Relaxed structures: I41md NbP(001) on Fd-3m ZrMo2(100)

5 cells of NbP(001) on 2 of ZrMo2(100), with [120] along [001]; the film is strained by +1.8% and +1.8% in the plane and −1.6% along its normal. The learned potential PET-MAD placed the film on the substrate, for up to three pairs of terminations. DFT then relaxed up to 6 Å on each side of the interface, with the rest of the substrate held and the rest of the film rigid, and the same atoms of each slab alone.

The strained slab of I41md NbP(001) alone (25 Nb and 25 P atoms), relaxed in r2SCAN+rVV10:
50
Lattice="5.3648 5.3648 0 -5.3648 5.3648 0 0 0 25.6" pbc="T T F"
Nb -1.017 1.795 6.741
Nb 2.201 2.867 6.742
Nb -2.091 5.013 6.738
Nb 1.129 6.087 6.739
Nb 0.056 9.304 6.74
P 0.055 3.941 7.478
P 3.274 5.013 7.477
P -4.236 6.085 7.477
P -1.017 7.158 7.478
P 2.201 8.232 7.479
Nb -1.554 3.404 9.408
Nb 1.665 4.477 9.407
Nb 4.884 5.55 9.407
Nb -2.627 6.623 9.407
Nb 0.592 7.696 9.408
P 0.592 2.331 10.33
P -3.7 4.477 10.331
P -0.481 5.55 10.33
P 2.738 6.623 10.33
P -1.554 8.769 10.33
Nb 0.055 3.94 12.22
Nb 3.274 5.013 12.22
Nb -4.236 6.086 12.22
Nb -1.018 7.159 12.22
Nb 2.201 8.232 12.22
P -1.017 1.796 13.133
P 2.201 2.869 13.133
P -2.09 5.015 13.133
P 1.128 6.088 13.133
P 0.056 9.307 13.133
Nb 0.59 2.337 15.009
Nb -3.701 4.483 15.009
Nb -0.483 5.556 15.009
Nb 2.736 6.629 15.009
Nb -1.556 8.775 15.009
P -1.555 3.409 15.947
P 1.664 4.482 15.947
P 4.883 5.555 15.947
P -2.628 6.628 15.947
P 0.591 7.701 15.947
Nb -1.022 1.802 17.879
Nb 2.197 2.875 17.879
Nb -2.095 5.021 17.879
Nb 1.124 6.094 17.879
Nb 0.051 9.313 17.879
P 0.05 3.946 18.724
P 3.269 5.019 18.724
P -4.242 6.092 18.724
P -1.023 7.165 18.724
P 2.196 8.238 18.724

The interface (28 Mo, 25 Nb, 25 P and 14 Zr atoms), relaxed in r2SCAN+rVV10:
92
Lattice="5.3648 5.3648 0 -5.3648 5.3648 0 0 0 40.32" pbc="T T F"
Mo -2.675 4.184 7.388
Mo 2.69 4.184 7.388
Mo -2.682 6.521 7.385
Mo 2.683 6.521 7.385
Zr -5.359 5.365 8.206
Zr 0.006 5.365 8.206
Mo -1.332 2.683 9.079
Mo 1.35 2.686 9.079
Mo -1.332 8.048 9.079
Mo 1.35 8.051 9.079
Zr -2.676 5.366 10.079
Zr 2.689 5.366 10.079
Mo 0.004 1.341 10.962
Mo 0.004 4.02 10.967
Mo 0.004 6.706 10.962
Mo 0.004 9.385 10.967
Zr -2.68 2.683 11.925
Zr -2.68 8.047 11.925
Mo -4.024 5.365 12.874
Mo -1.341 5.365 12.874
Mo 1.341 5.365 12.874
Mo 4.024 5.365 12.874
Zr 0 2.682 13.822
Zr 0 8.047 13.822
Mo -2.682 4.017 14.748
Mo -2.688 6.713 14.748
Mo 2.674 4.034 14.769
Mo 2.686 6.696 14.767
Zr 0.018 5.352 15.731
Zr 5.336 5.379 15.732
Mo -1.303 8.042 16.628
Mo 1.29 8.053 16.623
Mo -1.335 2.685 16.652
Mo 1.32 2.681 16.651
Zr -2.687 5.365 17.473
Zr 2.671 5.366 17.679
Mo 0.161 6.53 18.567
Mo -0.189 9.565 18.562
Mo -0.128 1.41 18.668
Mo 0.1 3.959 18.669
Zr -2.947 3.113 19.163
Zr -2.454 7.623 19.164
Nb -1.082 4.934 20.89
Nb -4.329 5.809 20.892
Nb 2.067 3.911 21.01
Nb 3.251 6.829 21.011
Nb -0.023 8.054 21.025
P -0.024 2.689 21.773
P -3.187 3.714 21.832
P -2.224 7.027 21.833
P 4.318 4.792 21.89
P 0.999 5.95 21.889
Nb -0.556 1.092 23.739
Nb 0.506 4.286 23.738
Nb -2.707 5.371 23.713
Nb 1.601 7.522 23.755
Nb -1.651 8.585 23.755
P 1.577 2.145 24.66
P -1.627 3.233 24.661
P 2.657 5.371 24.671
P -0.566 6.443 24.663
P 0.515 9.664 24.663
Nb -0.025 2.689 26.553
Nb -3.244 3.762 26.553
Nb 4.266 4.835 26.553
Nb 1.048 5.907 26.553
Nb -2.171 6.981 26.553
P 2.122 3.762 27.465
P -1.097 4.835 27.465
P -4.316 5.908 27.465
P 3.195 6.98 27.465
P -0.024 8.053 27.465
Nb 1.59 2.151 29.341
Nb -1.629 3.224 29.341
Nb 2.663 5.369 29.341
Nb -0.556 6.442 29.341
Nb 0.517 9.661 29.341
P -0.556 1.079 30.28
P 0.516 4.297 30.28
P -2.703 5.37 30.28
P 1.589 7.516 30.28
P -1.629 8.589 30.28
Nb 2.128 3.757 32.212
Nb -1.091 4.83 32.212
Nb -4.31 5.903 32.212
Nb 3.201 6.976 32.212
Nb -0.018 8.049 32.212
P -0.019 2.683 33.056
P -3.238 3.756 33.056
P 4.272 4.829 33.056
P 1.054 5.902 33.056
P -2.165 6.975 33.056
